Relaxed structures: P-3m1 Rb2PtC2(10-10) on P-3m1 HfS2(0001)

5 cells of Rb2PtC2(10-10) on 12 of HfS2(0001), with [1-213] along [11-20]; the film is strained by +1.8% and −3.1% in the plane and +1.4% along its normal. The learned potential PET-MAD placed the film on the substrate, for up to three pairs of terminations. DFT then relaxed up to 6 Å on each side of the interface, with the rest of the substrate held and the rest of the film rigid, and the same atoms of each slab alone.

The interface (50 C, 48 Hf, 25 Pt, 50 Rb and 96 S atoms), relaxed in r2SCAN+rVV10:
269
Lattice="7.2596 0 0 -3.6298 18.8611 0 0 0 60.48" pbc="T T F"
S 1.813 1.04 7.609
S 5.443 1.04 7.609
S -0.002 4.183 7.609
S 3.628 4.183 7.609
S 1.813 7.327 7.609
S 5.443 7.327 7.609
S -0.002 10.47 7.609
S 3.628 10.47 7.609
S -1.817 13.614 7.609
S 1.813 13.614 7.609
S -0.002 16.757 7.609
S 3.628 16.757 7.609
Hf 1.81 3.13 9.045
Hf 5.439 3.13 9.045
Hf -0.005 6.273 9.045
Hf 3.624 6.273 9.045
Hf 1.81 9.417 9.045
Hf 5.439 9.417 9.045
Hf -0.005 12.56 9.045
Hf 3.624 12.56 9.045
Hf -1.82 15.704 9.045
Hf 1.81 15.704 9.045
Hf -0.005 18.847 9.045
Hf 3.624 18.847 9.045
S -0.003 2.088 10.479
S 3.626 2.088 10.479
S 1.812 5.232 10.479
S 5.441 5.232 10.479
S -0.003 8.375 10.479
S 3.626 8.375 10.479
S -1.818 11.519 10.479
S 1.812 11.519 10.479
S -0.003 14.662 10.479
S 3.626 14.662 10.479
S -1.818 17.806 10.479
S 1.812 17.806 10.479
S 1.815 1.048 13.49
S 5.445 1.048 13.49
S 0 4.191 13.49
S 3.63 4.191 13.49
S 1.815 7.335 13.49
S 5.445 7.335 13.49
S 0 10.478 13.49
S 3.63 10.478 13.49
S -1.815 13.622 13.49
S 1.815 13.622 13.49
S 0 16.765 13.49
S 3.63 16.765 13.49
Hf 0 0 14.926
Hf 3.63 0 14.926
Hf 1.815 3.143 14.926
Hf 5.445 3.143 14.926
Hf 0 6.287 14.926
Hf 3.63 6.287 14.926
Hf -1.815 9.431 14.926
Hf 1.815 9.431 14.926
Hf 0 12.574 14.926
Hf 3.63 12.574 14.926
Hf -1.815 15.718 14.926
Hf 1.815 15.718 14.926
S 0 2.096 16.362
S 3.63 2.096 16.362
S 1.815 5.239 16.362
S 5.445 5.239 16.362
S 0 8.383 16.362
S 3.63 8.383 16.362
S -1.815 11.526 16.362
S 1.815 11.526 16.362
S 0 14.67 16.362
S 3.63 14.67 16.362
S -1.815 17.813 16.362
S 1.815 17.813 16.362
S 1.815 1.048 19.376
S 5.445 1.048 19.376
S 0 4.191 19.376
S 3.63 4.191 19.376
S 1.815 7.335 19.376
S 5.445 7.335 19.376
S 0 10.478 19.376
S 3.63 10.478 19.376
S -1.815 13.622 19.376
S 1.815 13.622 19.376
S 0 16.765 19.376
S 3.63 16.765 19.376
Hf 0 0 20.811
Hf 3.63 0 20.811
Hf 1.815 3.143 20.811
Hf 5.445 3.143 20.811
Hf 0 6.287 20.811
Hf 3.63 6.287 20.811
Hf -1.815 9.431 20.811
Hf 1.815 9.431 20.811
Hf 0 12.574 20.811
Hf 3.63 12.574 20.811
Hf -1.815 15.718 20.811
Hf 1.815 15.718 20.811
S 0 2.096 22.247
S 3.63 2.096 22.247
S 1.815 5.239 22.247
S 5.445 5.239 22.247
S 0 8.383 22.247
S 3.63 8.383 22.247
S -1.815 11.526 22.247
S 1.815 11.526 22.247
S 0 14.67 22.247
S 3.63 14.67 22.247
S -1.815 17.813 22.247
S 1.815 17.813 22.247
S -0.007 10.442 25.218
S 3.638 10.435 25.212
S -1.804 13.611 25.169
S 1.815 13.596 25.167
S -0.005 16.779 25.185
S 3.635 16.776 25.187
S 1.816 1.056 25.252
S 5.447 1.058 25.263
S -0.005 4.177 25.301
S 3.634 4.171 25.289
S 1.808 7.296 25.267
S 5.454 7.308 25.277
Hf 1.813 9.426 26.643
Hf -0.005 12.573 26.613
Hf 3.649 12.568 26.59
Hf -1.81 15.716 26.6
Hf 1.81 15.697 26.576
Hf 1.818 3.135 26.708
Hf 5.441 3.13 26.729
Hf -0.002 6.281 26.726
Hf 3.635 6.284 26.698
Hf -1.812 9.436 26.68
Hf -3.621 18.844 26.66
Hf -0.004 18.852 26.663
S 3.616 14.663 28.045
S 3.613 8.411 28.14
S -1.81 11.556 28.105
S 1.836 11.557 28.058
S 0.003 14.671 28.072
S -1.811 17.78 28.125
S 1.822 17.758 28.075
S -0.002 2.058 28.18
S 3.622 2.067 28.189
S 1.827 5.248 28.181
S 5.442 5.236 28.192
S 0.004 8.41 28.174
Rb 4.971 7.231 30.917
Rb -2.109 15.027 30.909
Rb 5.007 0.043 31.003
Rb 1.307 3.497 30.963
Rb 0.977 10.654 30.987
C 1.962 0.46 32.727
C 5.612 4.215 32.727
C -0.756 5.128 32.737
Pt 0.622 6.549 32.719
C 2.011 7.957 32.699
C 2.91 8.863 32.718
Pt 4.287 10.28 32.708
C -1.607 11.713 32.7
C -0.74 12.651 32.726
Pt 0.619 14.088 32.718
C 1.981 15.526 32.686
C 2.852 16.46 32.702
Pt -3.042 17.895 32.721
C 2.835 1.39 32.771
Pt 4.217 2.813 32.767
Rb 3.477 13.246 34.184
Rb -0.157 17.059 34.242
Rb -0.158 1.983 34.286
Rb 3.481 5.752 34.272
Rb -0.158 9.454 34.308
Rb 3.276 1.708 35.834
Rb -0.349 5.482 35.815
Rb 3.296 9.275 35.807
Rb -0.345 13.037 35.805
Rb 3.271 16.783 35.798
Pt 6.144 0.943 37.397
C 0.229 2.398 37.391
C 1.172 3.252 37.401
Pt 2.514 4.715 37.397
C 3.859 6.171 37.391
C 4.802 7.024 37.401
Pt -1.115 8.487 37.397
C 0.229 9.943 37.391
C 1.172 10.797 37.401
Pt 2.515 12.259 37.397
C 3.859 13.715 37.391
C -2.457 14.569 37.401
Pt -1.115 16.032 37.397
C 0.229 17.487 37.391
C 1.172 18.341 37.401
Rb 1.72 0.118 38.982
Rb 5.35 3.89 38.982
Rb 1.72 7.663 38.982
Rb -1.91 11.435 38.982
Rb 1.72 15.207 38.982
Rb 1.499 3.642 40.507
Rb 5.129 7.414 40.507
Rb 1.499 11.186 40.507
Rb -2.131 14.958 40.507
Rb 1.499 18.731 40.507
C 2.044 0.512 42.089
C 2.987 1.366 42.1
Pt 4.329 2.829 42.095
C 5.674 4.285 42.089
C -0.643 5.138 42.1
Pt 0.7 6.601 42.095
C 2.044 8.057 42.089
C 2.987 8.911 42.1
Pt 4.329 10.373 42.095
C -1.586 11.829 42.089
C -0.642 12.683 42.1
Pt 0.7 14.145 42.095
C 2.044 15.601 42.089
C 2.987 16.455 42.1
Pt -2.93 17.918 42.095
Rb -0.095 2.004 43.68
Rb 3.535 5.777 43.68
Rb -0.095 9.549 43.68
Rb 3.535 13.321 43.68
Rb -0.095 17.093 43.68
Rb 3.314 1.756 45.205
Rb -0.316 5.528 45.205
Rb 3.314 9.3 45.205
Rb -0.316 13.072 45.205
Rb 3.314 16.845 45.205
Pt 6.144 0.943 46.793
C 0.229 2.398 46.787
C 1.172 3.252 46.798
Pt 2.514 4.715 46.793
C 3.859 6.171 46.787
C 4.802 7.024 46.798
Pt -1.115 8.487 46.793
C 0.229 9.943 46.787
C 1.172 10.797 46.798
Pt 2.515 12.259 46.793
C 3.859 13.715 46.787
C -2.457 14.569 46.798
Pt -1.115 16.032 46.793
C 0.229 17.487 46.787
C 1.172 18.341 46.798
Rb 1.721 0.131 48.371
Rb 5.351 3.903 48.371
Rb 1.721 7.675 48.371
Rb -1.909 11.447 48.371
Rb 1.721 15.22 48.371
Rb 1.562 3.703 49.84
Rb 5.192 7.475 49.84
Rb 1.562 11.247 49.84
Rb -2.068 15.019 49.84
Rb 1.562 18.792 49.84
C 2.035 0.4 51.421
C 2.914 1.313 51.448
C 5.665 4.172 51.421
C -0.715 5.085 51.448
C 2.035 7.944 51.421
C 2.914 8.857 51.448
C -1.595 11.716 51.421
C -0.715 12.63 51.448
C 2.035 15.488 51.421
C 2.914 16.402 51.448
Pt 4.289 2.743 51.462
Pt 0.659 6.516 51.462
Pt 4.289 10.288 51.462
Pt 0.659 14.06 51.462
Pt -2.97 17.832 51.462
Rb 0.12 2.17 52.909
Rb 3.75 5.942 52.909
Rb 0.12 9.715 52.909
Rb 3.75 13.487 52.909
Rb 0.12 17.259 52.909

The strained slab of P-3m1 Rb2PtC2(10-10) alone (50 C, 25 Pt and 50 Rb atoms), relaxed in r2SCAN+rVV10:
125
Lattice="7.2596 0 0 -3.6298 18.8611 0 0 0 35.84" pbc="T T F"
Rb 1.318 3.494 7.1
Rb 4.947 7.265 7.101
Rb 1.319 11.039 7.101
Rb -2.311 14.812 7.101
Rb 1.318 18.584 7.1
C 2.121 0.543 8.524
Pt 4.376 2.886 8.536
C 5.751 4.315 8.525
Pt 0.746 6.658 8.538
C 2.121 8.087 8.526
Pt 4.376 10.43 8.537
C -1.508 11.859 8.525
Pt 0.746 14.203 8.537
C 2.121 15.632 8.525
Pt -2.884 17.975 8.536
C 2.998 1.462 8.556
C -0.631 5.233 8.558
C 2.998 9.005 8.558
C -0.632 12.778 8.557
C 2.998 16.55 8.557
Rb -0.138 1.94 10.165
Rb 3.493 5.712 10.165
Rb -0.139 9.483 10.165
Rb 3.492 13.255 10.165
Rb -0.139 17.029 10.165
Rb 3.323 1.732 11.641
Rb -0.307 5.505 11.642
Rb 3.322 9.276 11.642
Rb -0.308 13.049 11.641
Rb 3.321 16.82 11.641
Pt 6.162 0.934 13.226
C 0.247 2.39 13.22
C 1.19 3.244 13.23
Pt 2.532 4.707 13.226
C 3.877 6.163 13.22
C 4.82 7.016 13.23
Pt -1.098 8.479 13.226
C 0.247 9.935 13.22
C 1.19 10.788 13.23
Pt 2.532 12.251 13.226
C 3.877 13.707 13.22
C -2.44 14.561 13.23
Pt -1.098 16.023 13.226
C 0.247 17.479 13.22
C 1.19 18.333 13.23
Rb 1.738 0.11 14.811
Rb 5.368 3.882 14.811
Rb 1.738 7.654 14.811
Rb -1.892 11.427 14.811
Rb 1.738 15.199 14.811
Rb 1.517 3.634 16.336
Rb 5.147 7.406 16.336
Rb 1.517 11.178 16.336
Rb -2.113 14.95 16.336
Rb 1.517 18.722 16.336
C 2.062 0.504 17.918
C 3.005 1.358 17.929
Pt 4.347 2.821 17.924
C 5.692 4.276 17.918
C -0.625 5.13 17.929
Pt 0.717 6.593 17.924
C 2.062 8.049 17.918
C 3.005 8.902 17.929
Pt 4.347 10.365 17.924
C -1.568 11.821 17.918
C -0.625 12.675 17.929
Pt 0.717 14.137 17.924
C 2.062 15.593 17.918
C 3.005 16.447 17.929
Pt -2.913 17.909 17.924
Rb -0.077 1.996 19.509
Rb 3.553 5.768 19.509
Rb -0.077 9.541 19.509
Rb 3.553 13.313 19.509
Rb -0.077 17.085 19.509
Rb 3.332 1.747 21.035
Rb -0.298 5.52 21.035
Rb 3.332 9.292 21.035
Rb -0.298 13.064 21.035
Rb 3.332 16.836 21.035
Pt 6.162 0.934 22.622
C 0.247 2.39 22.616
C 1.19 3.244 22.627
Pt 2.532 4.707 22.622
C 3.877 6.163 22.616
C 4.82 7.016 22.627
Pt -1.098 8.479 22.622
C 0.247 9.935 22.616
C 1.19 10.788 22.627
Pt 2.532 12.251 22.622
C 3.877 13.707 22.616
C -2.44 14.561 22.627
Pt -1.098 16.023 22.622
C 0.247 17.479 22.616
C 1.19 18.333 22.627
Rb 1.739 0.122 24.2
Rb 5.368 3.895 24.2
Rb 1.739 7.667 24.2
Rb -1.891 11.439 24.2
Rb 1.739 15.211 24.2
Rb 1.58 3.695 25.669
Rb 5.21 7.467 25.669
Rb 1.58 11.239 25.669
Rb -2.05 15.011 25.669
Rb 1.58 18.783 25.669
C 2.053 0.391 27.25
C 5.683 4.163 27.25
C 2.053 7.936 27.25
C -1.577 11.708 27.25
C 2.053 15.48 27.25
C 2.932 1.305 27.277
Pt 4.307 2.735 27.291
C -0.698 5.077 27.277
Pt 0.677 6.507 27.291
C 2.932 8.849 27.277
Pt 4.307 10.28 27.291
C -0.698 12.621 27.277
Pt 0.677 14.052 27.291
C 2.932 16.394 27.277
Pt -2.953 17.824 27.291
Rb 0.138 2.162 28.738
Rb 3.767 5.934 28.738
Rb 0.137 9.706 28.738
Rb 3.767 13.479 28.738
Rb 0.138 17.251 28.738
